Relaxed point defects in RhPSb (P21/c)

Each is one defect in a periodic cell, named by the atoms that it adds and removes. Nearby atoms may have rearranged, and its site needn't be the most stable one. Unless it was free, the lattice is the bulk crystal's, which may come from another functional.

Rh in place of one P atom (P23Rh25Sb24, charge +2), loosely relaxed in r2SCAN+rVV10:
72
Lattice="1.1984 0 11.4333 8.7316 -6.183 -5.7012 8.7316 6.183 -5.7012" pbc="T T T"
P 16.106 0.829 -10.431
Sb 14.42 -0.78 -9.358
Rh 14.165 0.083 -6.855
P 16.297 -0.859 -6.654
Sb 13.145 -2.311 -6.486
Sb 10.516 -3.887 -4.908
Sb 10.528 2.322 -4.911
P 13.591 0.846 -4.711
P 7.392 0.865 -4.728
Rh 9.519 -0.098 -4.559
Rh 15.714 -0.109 -4.517
Rh 6.722 -3.216 -4.019
Rh 12.911 -3.193 -3.98
Rh 6.705 2.988 -4.01
Rh 12.935 2.976 -4.005
P 8.861 -2.268 -3.847
P 8.84 3.928 -3.836
Sb 5.797 -0.771 -3.555
Sb 11.909 -0.765 -3.63
Sb 9.295 0.814 -2.069
Sb 9.281 -5.507 -2.039
Sb 15.48 0.776 -2.03
P 6.131 -3.989 -1.87
P 12.352 2.247 -1.851
P 12.33 -3.934 -1.839
Rh 8.306 -3.17 -1.759
P 6.085 2.275 -1.849
Rh 8.235 3.222 -1.679
Rh 7.712 -0.851 -1.174
Rh 11.695 0.124 -1.143
Rh 17.884 0.094 -1.138
Rh 5.365 0.194 -1.103
P 13.81 -0.841 -0.953
Sb 4.488 -2.31 -0.789
Sb 10.592 -2.277 -0.797
Sb 10.667 3.863 -0.788
Sb 8.007 -3.879 0.828
Sb 7.996 2.322 0.815
Sb 14.228 2.331 0.829
P 4.798 0.873 1.019
P 11.083 0.865 0.996
Rh 0.775 -0.123 1.159
Rh 6.941 -0.075 1.181
Rh 13.217 -0.096 1.193
Rh 10.404 -3.195 1.712
Rh 10.421 2.997 1.709
P 6.309 -2.222 1.851
P 12.541 -2.245 1.899
P 6.319 3.938 1.896
P 12.555 3.944 1.9
Sb 9.381 -0.739 2.04
Sb 3.188 -0.793 2.077
Sb 9.405 5.41 2.065
Sb 6.741 0.788 3.684
Sb 12.973 0.788 3.686
P 9.807 -3.944 3.861
P 9.835 2.25 3.858
Rh 5.742 -2.979 4.023
Rh 11.928 -2.98 4.039
Rh 5.717 3.203 4.045
Rh 11.96 3.194 4.043
Rh 9.163 0.112 4.546
Rh 2.955 0.097 4.574
P 11.294 -0.838 4.739
P 5.103 -0.843 4.766
Sb 8.142 -2.307 4.93
Sb 8.142 3.864 4.927
Sb 5.495 2.317 6.542
P 2.372 0.849 6.714
Rh 4.514 -0.105 6.921
Sb 4.191 0.79 9.386
P 2.547 -0.858 10.437

Rh in place of one P atom (P23Rh25Sb24, charge -2), loosely relaxed in r2SCAN+rVV10:
72
Lattice="1.1984 0 11.4333 8.7316 -6.183 -5.7012 8.7316 6.183 -5.7012" pbc="T T T"
P 16.108 0.836 -10.428
Sb 14.437 -0.778 -9.349
Rh 14.18 0.09 -6.858
P 16.317 -0.844 -6.664
Sb 13.175 -2.327 -6.49
Sb 10.511 -3.864 -4.906
Sb 10.53 2.326 -4.927
P 7.376 0.838 -4.737
P 13.584 0.841 -4.704
Rh 9.531 -0.098 -4.593
Rh 15.719 -0.106 -4.525
Rh 6.709 -3.204 -4.032
Rh 12.914 -3.193 -3.993
Rh 6.708 2.993 -4.009
Rh 12.923 2.989 -3.998
P 8.853 -2.246 -3.839
P 8.844 3.931 -3.85
Sb 5.763 -0.78 -3.573
Sb 11.912 -0.78 -3.632
Sb 9.282 0.839 -2.18
Sb 9.267 -5.437 -2.055
Sb 15.472 0.769 -2.034
P 6.154 -3.947 -1.854
P 6.105 2.232 -1.859
P 12.334 -3.934 -1.847
P 12.317 2.254 -1.845
Rh 8.288 -3.091 -1.747
Rh 8.246 3.213 -1.692
Rh 5.384 0.152 -1.166
Rh 11.671 0.113 -1.143
Rh 17.889 0.088 -1.143
P 13.799 -0.837 -0.96
Sb 4.51 -2.298 -0.782
Sb 10.602 -2.318 -0.768
Sb 10.662 3.865 -0.776
Rh 8.5 -0.666 -0.462
Sb 7.987 -3.848 0.799
Sb 7.994 2.258 0.802
Sb 14.23 2.326 0.832
P 4.853 0.84 0.988
P 11.111 0.846 1.025
Rh 0.777 -0.114 1.152
Rh 13.246 -0.1 1.186
Rh 6.885 -0.055 1.403
Rh 10.427 -3.22 1.722
Rh 10.417 2.988 1.707
P 12.55 -2.255 1.886
P 6.322 -2.23 1.902
P 6.326 3.916 1.88
P 12.561 3.932 1.898
Sb 9.438 -0.788 2.045
Sb 3.194 -0.763 2.054
Sb 9.398 5.396 2.066
Sb 12.979 0.778 3.671
Sb 6.733 0.787 3.779
P 9.819 -3.937 3.865
P 9.83 2.25 3.857
Rh 5.728 -3.005 4.047
Rh 11.959 -2.994 4.039
Rh 5.729 3.202 4.05
Rh 11.972 3.194 4.037
Rh 2.946 0.095 4.555
Rh 9.161 0.108 4.557
P 11.305 -0.842 4.713
P 5.082 -0.859 4.782
Sb 8.153 -2.318 4.929
Sb 8.153 3.857 4.93
Sb 5.492 2.313 6.536
P 2.357 0.825 6.713
Rh 4.492 -0.112 6.909
Sb 4.237 0.777 9.384
P 2.574 -0.847 10.443

Rh in place of one P atom (P23Rh25Sb24, charge -4), relaxed in r2SCAN+rVV10:
72
Lattice="1.1984 0 11.4333 8.7316 -6.183 -5.7012 8.7316 6.183 -5.7012" pbc="T T T"
P 16.12 0.823 -10.449
Sb 14.451 -0.776 -9.356
Rh 14.185 0.091 -6.867
P 16.331 -0.869 -6.657
Sb 13.172 -2.32 -6.484
Sb 10.514 -3.883 -4.921
Sb 10.528 2.309 -4.894
P 7.395 0.831 -4.724
P 13.583 0.846 -4.718
Rh 9.533 -0.11 -4.554
Rh 15.716 -0.087 -4.521
Rh 6.706 -3.213 -4.053
Rh 12.896 -3.176 -3.983
Rh 6.707 2.982 -4.002
Rh 12.934 2.997 -4.01
P 8.862 -2.274 -3.855
P 8.851 3.905 -3.811
Sb 5.775 -0.782 -3.558
Sb 11.906 -0.767 -3.626
Sb 9.301 -5.49 -2.053
Sb 9.239 0.693 -1.985
Sb 15.499 0.798 -2.042
P 6.157 -3.956 -1.881
P 12.368 2.264 -1.852
P 12.316 -3.906 -1.828
Rh 8.305 -3.186 -1.814
P 6.105 2.232 -1.845
Rh 8.246 3.175 -1.652
Rh 11.748 0.143 -1.158
Rh 17.885 0.091 -1.169
Rh 5.369 0.173 -1.149
P 13.842 -0.816 -0.962
Sb 4.527 -2.281 -0.779
Sb 10.557 -2.226 -0.786
Sb 10.676 3.852 -0.789
Rh 8.113 -0.954 -0.541
Sb 8.005 -3.842 0.758
Sb 14.235 2.34 0.816
Sb 7.965 2.32 0.853
P 4.833 0.874 0.996
P 11.116 0.863 0.98
Rh 0.793 -0.143 1.168
Rh 13.253 -0.083 1.193
Rh 6.867 0.04 1.433
Rh 10.416 -3.205 1.697
Rh 10.435 3.001 1.692
P 6.325 -2.175 1.87
P 12.54 -2.244 1.869
Sb 9.383 -0.762 1.927
P 12.568 3.933 1.914
P 6.31 3.951 1.901
Sb 9.407 5.408 2.042
Sb 3.199 -0.766 2.057
Sb 12.983 0.784 3.674
P 9.835 -3.935 3.845
Sb 6.749 0.805 3.822
P 9.846 2.25 3.845
Rh 5.764 -2.973 4.023
Rh 11.968 -2.993 4.036
Rh 5.731 3.222 4.067
Rh 11.98 3.191 4.064
Rh 2.976 0.085 4.555
Rh 9.183 0.116 4.559
P 11.31 -0.835 4.722
P 5.103 -0.846 4.799
Sb 8.184 -2.308 4.915
Sb 8.17 3.855 4.933
Sb 5.488 2.319 6.552
P 2.365 0.837 6.695
Rh 4.492 -0.109 6.933
Sb 4.223 0.772 9.396
P 2.571 -0.852 10.449

Rh in place of one P atom (P23Rh25Sb24, charge -1, atomic moments summing to 0.9 μB), loosely relaxed in r2SCAN+rVV10:
72
Lattice="1.1984 0 11.4333 8.7316 -6.183 -5.7012 8.7316 6.183 -5.7012" pbc="T T T"
P 16.115 0.829 -10.437
Sb 14.438 -0.776 -9.352
Rh 14.183 0.078 -6.859
P 16.314 -0.862 -6.652
Sb 13.175 -2.331 -6.491
Sb 10.518 -3.873 -4.904
Sb 10.532 2.314 -4.905
P 7.381 0.844 -4.731
P 13.587 0.844 -4.712
Rh 9.525 -0.103 -4.546
Rh 15.721 -0.094 -4.519
Rh 6.715 -3.209 -4.04
Rh 12.912 -3.179 -3.988
Rh 6.712 2.99 -4.005
Rh 12.936 2.99 -4.003
P 8.85 -2.263 -3.85
P 8.849 3.914 -3.83
Sb 5.757 -0.773 -3.581
Sb 11.919 -0.762 -3.627
Sb 9.277 -5.49 -2.058
Sb 9.253 0.742 -2.033
Sb 15.499 0.786 -2.03
P 6.147 -3.983 -1.876
P 6.111 2.232 -1.857
P 12.35 2.254 -1.851
P 12.333 -3.926 -1.848
Rh 8.287 -3.158 -1.781
Rh 8.24 3.198 -1.666
Rh 5.414 0.15 -1.153
Rh 11.72 0.128 -1.146
Rh 17.907 0.092 -1.145
P 13.833 -0.824 -0.951
Sb 4.525 -2.308 -0.785
Sb 10.625 -2.291 -0.785
Sb 10.675 3.854 -0.782
Rh 8.112 -0.922 -0.608
Sb 8.003 -3.843 0.796
Sb 7.986 2.329 0.845
Sb 14.231 2.339 0.826
P 4.84 0.864 1.006
P 11.111 0.871 0.993
Rh 0.784 -0.127 1.154
Rh 13.236 -0.085 1.193
Rh 6.897 0.006 1.379
Rh 10.424 -3.194 1.71
Rh 10.427 3.001 1.711
P 6.323 -2.201 1.882
P 12.55 -2.24 1.892
P 6.317 3.949 1.9
P 12.566 3.941 1.905
Sb 9.381 -0.748 1.959
Sb 3.199 -0.772 2.053
Sb 9.409 5.413 2.063
Sb 12.981 0.779 3.681
Sb 6.744 0.803 3.792
P 9.828 -3.932 3.856
P 9.849 2.249 3.865
Rh 5.748 -2.986 4.034
Rh 11.96 -2.988 4.038
Rh 11.984 3.194 4.047
Rh 5.731 3.215 4.059
Rh 2.955 0.098 4.558
Rh 9.171 0.116 4.557
P 11.299 -0.834 4.73
P 5.09 -0.85 4.78
Sb 8.166 -2.309 4.919
Sb 8.169 3.86 4.933
Sb 5.491 2.323 6.542
P 2.362 0.847 6.703
Rh 4.495 -0.104 6.911
Sb 4.248 0.778 9.389
P 2.589 -0.853 10.448

Rh in place of one P atom (P23Rh25Sb24, charge -3, atomic moments summing to 0.8 μB), loosely relaxed in r2SCAN+rVV10:
72
Lattice="1.1984 0 11.4333 8.7316 -6.183 -5.7012 8.7316 6.183 -5.7012" pbc="T T T"
P 16.117 0.826 -10.444
Sb 14.448 -0.777 -9.354
Rh 14.187 0.089 -6.864
P 16.325 -0.867 -6.655
Sb 13.174 -2.319 -6.486
Sb 10.516 -3.877 -4.913
Sb 10.531 2.31 -4.895
P 7.394 0.836 -4.727
P 13.588 0.847 -4.715
Rh 9.531 -0.107 -4.552
Rh 15.721 -0.086 -4.518
Rh 6.709 -3.21 -4.053
Rh 12.905 -3.176 -3.988
Rh 6.711 2.986 -4.004
Rh 12.937 2.996 -4.009
P 8.855 -2.266 -3.857
P 8.851 3.908 -3.815
Sb 5.771 -0.78 -3.572
Sb 11.912 -0.763 -3.627
Sb 9.288 -5.484 -2.054
Sb 9.233 0.7 -1.997
Sb 15.501 0.796 -2.036
P 6.153 -3.965 -1.881
P 6.103 2.232 -1.852
P 12.356 2.258 -1.854
P 12.324 -3.917 -1.84
Rh 8.295 -3.163 -1.803
Rh 8.242 3.181 -1.655
Rh 11.736 0.134 -1.152
Rh 17.896 0.091 -1.158
Rh 5.38 0.163 -1.162
P 13.84 -0.819 -0.958
Sb 4.524 -2.293 -0.784
Sb 10.59 -2.257 -0.786
Sb 10.674 3.85 -0.788
Rh 8.125 -0.945 -0.544
Sb 8.006 -3.84 0.769
Sb 14.233 2.341 0.82
Sb 7.968 2.32 0.855
P 4.839 0.87 0.989
P 11.118 0.865 0.988
Rh 0.787 -0.137 1.163
Rh 13.251 -0.082 1.191
Rh 6.873 0.033 1.429
Rh 10.425 -3.198 1.702
Rh 10.428 2.999 1.701
P 6.326 -2.183 1.877
P 12.548 -2.24 1.878
Sb 9.385 -0.759 1.933
P 12.564 3.934 1.91
P 6.313 3.954 1.901
Sb 3.202 -0.765 2.053
Sb 9.41 5.412 2.05
Sb 12.983 0.78 3.677
P 9.833 -3.932 3.848
Sb 6.745 0.803 3.817
P 9.845 2.247 3.854
Rh 5.755 -2.98 4.03
Rh 11.967 -2.991 4.036
Rh 5.731 3.219 4.067
Rh 11.98 3.191 4.057
Rh 2.965 0.089 4.554
Rh 9.176 0.115 4.557
P 11.304 -0.835 4.722
P 5.096 -0.85 4.792
Sb 8.174 -2.31 4.913
Sb 8.17 3.857 4.933
Sb 5.489 2.318 6.548
P 2.364 0.842 6.697
Rh 4.49 -0.11 6.923
Sb 4.229 0.774 9.39
P 2.579 -0.854 10.45

Sb in place of one Rh atom (P24Rh23Sb25, charge +2), loosely relaxed in r2SCAN+rVV10:
72
Lattice="1.1984 0 11.4333 8.7316 -6.183 -5.7012 8.7316 6.183 -5.7012" pbc="T T T"
P 16.081 0.817 -10.419
Sb 14.411 -0.787 -9.34
Rh 14.169 0.1 -6.847
P 16.306 -0.839 -6.673
Sb 13.167 -2.325 -6.497
Sb 10.568 -3.898 -4.927
Sb 10.548 2.52 -4.922
P 13.626 0.855 -4.69
Sb 9.561 -0.097 -4.522
Rh 15.746 -0.095 -4.529
Rh 6.67 -3.233 -4.006
Rh 12.975 -3.217 -3.997
Rh 6.692 2.99 -4.02
Rh 12.935 2.997 -3.984
P 8.809 -2.47 -3.846
P 8.817 3.968 -3.812
Sb 5.661 -0.806 -3.635
Sb 12.121 -0.812 -3.53
Sb 9.255 -5.416 -2.04
Sb 15.487 0.777 -2.033
P 12.343 -3.944 -1.855
P 6.105 -3.948 -1.845
Sb 9.259 0.816 -1.82
P 6.11 2.26 -1.849
P 12.337 2.257 -1.824
Rh 8.251 -2.993 -1.678
Rh 8.235 3.214 -1.662
Rh 5.459 0.105 -1.156
Rh 11.681 0.101 -1.117
Rh 17.886 0.101 -1.136
P 13.826 -0.849 -0.957
P 7.581 -0.85 -0.945
Sb 4.458 -2.317 -0.785
Sb 10.674 -2.336 -0.787
Sb 10.663 3.871 -0.769
Sb 7.999 -3.87 0.816
Sb 8.009 2.314 0.825
Sb 14.2 2.312 0.809
P 4.875 0.835 0.994
P 11.085 0.852 1.017
Rh 0.767 -0.098 1.165
Rh 6.986 -0.113 1.208
Rh 13.219 -0.099 1.182
Rh 10.418 -3.204 1.698
Rh 10.416 2.988 1.72
P 6.33 -2.254 1.883
P 12.552 -2.254 1.87
P 6.359 3.932 1.883
P 12.543 3.942 1.875
Sb 9.413 -0.792 2.043
Sb 3.19 -0.76 2.067
Sb 9.413 5.408 2.073
Sb 6.702 0.776 3.656
Sb 12.981 0.811 3.657
P 9.824 -3.947 3.855
P 9.813 2.269 3.862
Rh 5.736 -2.99 4.032
Rh 11.961 -3.021 4.001
Rh 5.748 3.188 4.035
Rh 11.955 3.224 4.027
P 11.258 -0.866 4.458
Rh 2.937 0.101 4.552
Rh 9.115 0.104 4.558
P 5.066 -0.854 4.747
Sb 8.147 -2.343 4.922
Sb 8.151 3.878 4.928
Sb 5.471 2.314 6.508
P 8.307 0.891 6.586
P 2.342 0.839 6.699
Rh 4.468 -0.106 6.882
Sb 4.246 0.766 9.364
P 2.557 -0.822 10.439

Sb in place of one Rh atom (P24Rh23Sb25, charge +4), loosely relaxed in r2SCAN+rVV10:
72
Lattice="1.1984 0 11.4333 8.7316 -6.183 -5.7012 8.7316 6.183 -5.7012" pbc="T T T"
P 16.08 0.819 -10.421
Sb 14.406 -0.783 -9.35
Rh 14.168 0.091 -6.842
P 16.297 -0.85 -6.662
Sb 13.165 -2.327 -6.496
Sb 10.581 -3.905 -4.933
Sb 10.556 2.546 -4.899
P 13.618 0.862 -4.697
Sb 9.58 -0.151 -4.603
Rh 15.733 -0.109 -4.519
Rh 6.67 -3.233 -4.004
Rh 12.981 -3.225 -3.999
Rh 6.695 2.995 -4.015
Rh 12.941 3 -3.984
P 8.808 -2.489 -3.835
P 8.808 3.99 -3.81
Sb 5.652 -0.807 -3.646
Sb 12.122 -0.82 -3.527
Sb 9.258 -5.432 -2.036
Sb 15.484 0.778 -2.027
P 12.346 -3.948 -1.853
P 6.099 2.254 -1.864
P 6.105 -3.964 -1.845
P 12.335 2.264 -1.822
Rh 8.249 -3.013 -1.68
Sb 9.252 0.835 -1.726
Rh 8.232 3.21 -1.678
Rh 5.461 0.101 -1.164
Rh 11.65 0.109 -1.118
Rh 17.891 0.103 -1.136
P 7.543 -0.899 -0.98
P 13.817 -0.849 -0.958
Sb 4.461 -2.322 -0.785
Sb 10.669 -2.347 -0.789
Sb 10.665 3.884 -0.763
Sb 8.002 -3.882 0.823
Sb 8.021 2.336 0.834
Sb 14.203 2.317 0.809
P 4.895 0.848 0.972
P 11.095 0.868 1.038
Rh 0.765 -0.098 1.171
Rh 7.016 -0.107 1.176
Rh 13.21 -0.098 1.177
Rh 10.421 -3.206 1.701
Rh 10.423 2.996 1.731
P 6.344 -2.252 1.88
P 12.552 -2.254 1.866
P 6.349 3.945 1.891
P 12.539 3.954 1.884
Sb 9.42 -0.795 2.049
Sb 3.201 -0.756 2.074
Sb 9.412 5.415 2.082
Sb 6.711 0.775 3.655
Sb 12.995 0.826 3.651
P 9.824 -3.952 3.856
P 9.812 2.27 3.867
Rh 5.734 -2.984 4.031
Rh 11.956 -3.009 4.01
Rh 5.751 3.189 4.029
Rh 11.955 3.22 4.034
P 11.251 -0.862 4.402
Rh 2.938 0.104 4.554
Rh 9.117 0.106 4.569
P 5.065 -0.853 4.745
Sb 8.142 -2.344 4.92
Sb 8.146 3.887 4.929
Sb 5.473 2.312 6.508
P 8.315 0.901 6.601
P 2.34 0.845 6.695
Rh 4.463 -0.101 6.883
Sb 4.244 0.763 9.366
P 2.556 -0.825 10.443

Sb in place of one Rh atom (P24Rh23Sb25, charge +3, atomic moments summing to 0.7 μB), relaxed in r2SCAN+rVV10:
72
Lattice="1.1984 0 11.4333 8.7316 -6.183 -5.7012 8.7316 6.183 -5.7012" pbc="T T T"
P 16.081 0.819 -10.422
Sb 14.41 -0.783 -9.345
Rh 14.168 0.093 -6.844
P 16.302 -0.845 -6.664
Sb 13.168 -2.33 -6.497
Sb 10.574 -3.902 -4.931
Sb 10.55 2.537 -4.911
P 13.62 0.86 -4.695
Sb 9.577 -0.125 -4.571
Rh 15.737 -0.102 -4.521
Rh 6.671 -3.232 -4.005
Rh 12.974 -3.223 -3.997
Rh 6.693 2.993 -4.018
Rh 12.937 2.999 -3.983
P 8.809 -2.481 -3.841
P 8.812 3.98 -3.814
Sb 5.657 -0.806 -3.639
Sb 12.128 -0.815 -3.522
Sb 9.255 -5.429 -2.037
Sb 15.484 0.776 -2.029
P 12.342 -3.947 -1.852
P 6.105 2.256 -1.857
P 6.104 -3.956 -1.844
Sb 9.259 0.823 -1.772
P 12.337 2.261 -1.821
Rh 8.251 -3.007 -1.679
Rh 8.233 3.211 -1.674
Rh 5.461 0.102 -1.159
Rh 11.67 0.104 -1.116
Rh 17.888 0.103 -1.138
P 7.563 -0.877 -0.965
P 13.824 -0.849 -0.953
Sb 4.46 -2.321 -0.786
Sb 10.673 -2.341 -0.786
Sb 10.665 3.876 -0.766
Sb 8 -3.875 0.821
Sb 8.011 2.33 0.831
Sb 14.2 2.317 0.809
P 4.885 0.841 0.984
P 11.088 0.858 1.029
Rh 0.767 -0.096 1.167
Rh 7.005 -0.107 1.189
Rh 13.214 -0.097 1.183
Rh 10.42 -3.207 1.7
Rh 10.418 2.991 1.724
P 6.336 -2.251 1.879
P 12.552 -2.255 1.868
P 6.353 3.936 1.888
P 12.54 3.947 1.878
Sb 9.415 -0.796 2.044
Sb 3.196 -0.756 2.069
Sb 9.411 5.41 2.077
Sb 6.706 0.775 3.654
Sb 12.99 0.823 3.655
P 9.823 -3.948 3.855
P 9.811 2.272 3.865
Rh 5.736 -2.987 4.03
Rh 11.958 -3.012 4.008
Rh 5.747 3.188 4.034
Rh 11.954 3.224 4.03
P 11.256 -0.863 4.426
Rh 2.938 0.101 4.553
Rh 9.117 0.107 4.567
P 5.066 -0.853 4.745
Sb 8.146 -2.343 4.921
Sb 8.149 3.882 4.929
Sb 5.47 2.313 6.507
P 8.309 0.896 6.597
P 2.34 0.839 6.698
Rh 4.466 -0.105 6.882
Sb 4.245 0.768 9.363
P 2.557 -0.821 10.439

Sb in place of one Rh atom (P24Rh23Sb25, charge +1, atomic moments summing to 0.7 μB), loosely relaxed in r2SCAN+rVV10:
72
Lattice="1.1984 0 11.4333 8.7316 -6.183 -5.7012 8.7316 6.183 -5.7012" pbc="T T T"
P 16.081 0.822 -10.423
Sb 14.417 -0.79 -9.338
Rh 14.169 0.1 -6.845
P 16.302 -0.845 -6.669
Sb 13.166 -2.326 -6.5
Sb 10.565 -3.9 -4.923
Sb 10.548 2.514 -4.917
P 13.626 0.859 -4.694
Sb 9.591 -0.11 -4.453
Rh 15.747 -0.094 -4.522
Rh 6.679 -3.221 -4.018
Rh 12.966 -3.213 -4
Rh 6.701 2.985 -4.024
Rh 12.935 3.001 -3.988
P 8.824 -2.476 -3.817
P 8.818 3.965 -3.811
Sb 5.69 -0.781 -3.659
Sb 12.141 -0.805 -3.51
Sb 9.245 -5.423 -2.036
Sb 15.49 0.781 -2.027
P 6.101 -3.947 -1.854
P 12.338 -3.943 -1.852
P 6.11 2.259 -1.86
Sb 9.28 0.814 -1.793
P 12.339 2.26 -1.826
Rh 8.244 -3.004 -1.662
Rh 8.239 3.21 -1.654
Rh 5.452 0.104 -1.173
Rh 11.705 0.105 -1.102
Rh 17.888 0.1 -1.137
P 7.577 -0.854 -0.951
P 13.837 -0.846 -0.942
Sb 4.45 -2.319 -0.798
Sb 10.677 -2.329 -0.783
Sb 10.666 3.87 -0.771
Sb 7.998 -3.867 0.826
Sb 8.005 2.313 0.827
Sb 14.202 2.317 0.815
P 4.866 0.837 0.986
P 11.083 0.85 1.019
Rh 0.765 -0.099 1.167
Rh 6.967 -0.112 1.181
Rh 13.221 -0.098 1.202
Rh 10.419 -3.203 1.693
Rh 10.418 2.993 1.711
P 12.553 -2.255 1.883
P 6.328 -2.248 1.88
P 6.357 3.932 1.885
P 12.547 3.942 1.879
Sb 9.393 -0.793 2.009
Sb 3.187 -0.76 2.065
Sb 9.417 5.407 2.073
Sb 6.677 0.777 3.635
Sb 12.962 0.792 3.682
P 9.796 2.25 3.836
P 9.821 -3.942 3.852
Rh 5.735 -2.987 4.03
Rh 11.955 -3.012 4.017
Rh 5.741 3.189 4.036
Rh 11.947 3.216 4.029
Rh 9.063 0.105 4.444
P 11.227 -0.852 4.546
Rh 2.927 0.101 4.55
P 5.059 -0.848 4.736
Sb 8.145 -2.326 4.901
Sb 8.151 3.865 4.921
Sb 5.483 2.314 6.514
P 8.401 0.871 6.571
P 2.345 0.84 6.7
Rh 4.475 -0.105 6.878
Sb 4.24 0.772 9.36
P 2.556 -0.827 10.438

P in place of one Rh atom (P25Rh23Sb24, charge +2), loosely relaxed in r2SCAN+rVV10:
72
Lattice="1.1984 0 11.4333 8.7316 -6.183 -5.7012 8.7316 6.183 -5.7012" pbc="T T T"
P 16.092 0.839 -10.427
Sb 14.419 -0.779 -9.357
Rh 14.171 0.102 -6.859
P 16.305 -0.838 -6.684
Sb 13.167 -2.319 -6.506
Sb 10.553 -3.89 -4.91
Sb 10.543 2.376 -4.936
P 13.596 0.867 -4.712
P 9.733 -0.261 -4.493
Rh 15.723 -0.087 -4.531
Rh 6.704 -3.192 -4.021
Rh 12.945 -3.198 -4.003
Rh 6.725 2.966 -4.037
Rh 12.927 3.004 -3.993
P 8.86 -2.36 -3.853
P 8.863 3.939 -3.856
Sb 5.706 -0.765 -3.654
Sb 12.057 -0.794 -3.535
Sb 9.252 -5.405 -2.052
Sb 15.476 0.789 -2.032
P 6.106 -3.931 -1.866
P 12.33 -3.929 -1.852
Sb 9.248 0.792 -1.905
P 6.102 2.26 -1.872
P 12.326 2.272 -1.836
Rh 8.259 -2.967 -1.694
Rh 8.237 3.208 -1.704
Rh 5.442 0.117 -1.171
Rh 11.658 0.116 -1.132
Rh 17.88 0.109 -1.141
P 7.56 -0.842 -0.966
P 13.817 -0.828 -0.933
Sb 4.439 -2.312 -0.797
Sb 10.668 -2.323 -0.773
Sb 10.65 3.887 -0.785
Sb 7.993 -3.854 0.81
Sb 8.002 2.331 0.801
Sb 14.21 2.326 0.818
P 4.86 0.853 0.983
P 11.065 0.867 1.017
Rh 0.768 -0.098 1.156
Rh 6.98 -0.093 1.174
Rh 13.196 -0.089 1.206
Rh 10.416 -3.183 1.71
Rh 10.414 3.011 1.7
P 6.323 -2.235 1.869
P 12.541 -2.237 1.913
P 6.339 3.946 1.88
P 12.549 3.953 1.881
Sb 9.379 -0.769 2.03
Sb 3.189 -0.759 2.06
Sb 9.404 5.426 2.067
Sb 6.68 0.802 3.648
Sb 12.946 0.786 3.712
P 9.795 2.262 3.833
P 9.812 -3.933 3.86
Rh 5.725 -2.975 4.026
Rh 11.938 -2.999 4.048
Rh 5.728 3.211 4.034
Rh 11.938 3.22 4.025
Rh 2.927 0.115 4.547
Rh 9.081 0.121 4.492
P 5.054 -0.839 4.732
P 11.222 -0.844 4.748
Sb 8.14 -2.314 4.902
Sb 8.148 3.878 4.908
Sb 5.476 2.328 6.516
P 8.454 0.878 6.57
P 2.345 0.857 6.697
Rh 4.478 -0.091 6.875
Sb 4.227 0.777 9.358
P 2.545 -0.831 10.435

P in place of one Rh atom (P25Rh23Sb24, charge -2), relaxed in r2SCAN+rVV10:
72
Lattice="1.1984 0 11.4333 8.7316 -6.183 -5.7012 8.7316 6.183 -5.7012" pbc="T T T"
P 16.09 0.842 -10.43
Sb 14.421 -0.782 -9.354
Rh 14.174 0.099 -6.864
P 16.304 -0.845 -6.678
Sb 13.167 -2.323 -6.51
Sb 10.535 -3.851 -4.901
Sb 10.522 2.356 -4.906
P 7.432 0.79 -4.774
P 13.594 0.836 -4.696
Rh 15.747 -0.101 -4.536
P 9.554 -0.176 -4.336
Rh 6.71 -3.187 -4.031
Rh 12.955 -3.202 -4.005
Rh 6.718 2.985 -4.025
Rh 12.923 3.003 -4.015
P 8.853 -2.334 -3.767
P 8.848 3.941 -3.839
Sb 5.743 -0.744 -3.675
Sb 12.022 -0.8 -3.586
Sb 9.241 -5.414 -2.038
Sb 15.491 0.783 -2.033
P 6.104 -3.938 -1.866
P 12.33 -3.931 -1.855
Sb 9.257 0.783 -1.914
P 6.108 2.254 -1.874
P 12.35 2.265 -1.846
Rh 8.242 3.207 -1.667
Rh 8.237 -3.008 -1.639
Rh 5.438 0.1 -1.183
Rh 11.693 0.106 -1.136
Rh 17.895 0.105 -1.137
P 7.589 -0.84 -0.954
P 13.819 -0.836 -0.966
Sb 4.432 -2.327 -0.814
Sb 10.67 -2.312 -0.78
Sb 10.669 3.861 -0.787
Sb 7.989 -3.858 0.837
Sb 8.002 2.302 0.808
Sb 14.215 2.316 0.819
P 4.852 0.831 0.985
P 11.072 0.842 0.994
Rh 0.769 -0.092 1.168
Rh 6.946 -0.111 1.166
Rh 13.212 -0.105 1.189
Rh 10.418 -3.196 1.695
Rh 10.415 2.997 1.693
P 12.551 -2.253 1.891
P 6.312 -2.242 1.883
P 6.348 3.931 1.874
P 12.555 3.936 1.885
Sb 9.392 -0.779 2.019
Sb 3.176 -0.778 2.058
Sb 9.418 5.407 2.072
Sb 6.689 0.778 3.644
Sb 12.924 0.75 3.721
P 9.801 2.232 3.832
P 9.825 -3.93 3.854
Rh 5.757 -2.979 4.038
Rh 11.952 -2.991 4.031
Rh 5.735 3.194 4.027
Rh 11.944 3.204 4.033
Rh 9.065 0.107 4.406
Rh 2.915 0.104 4.547
P 5.063 -0.837 4.725
P 11.214 -0.828 4.817
Sb 8.157 -2.301 4.9
Sb 8.154 3.854 4.919
Sb 5.503 2.313 6.517
P 2.35 0.842 6.701
Rh 4.479 -0.102 6.874
Sb 4.233 0.777 9.36
P 2.558 -0.834 10.44
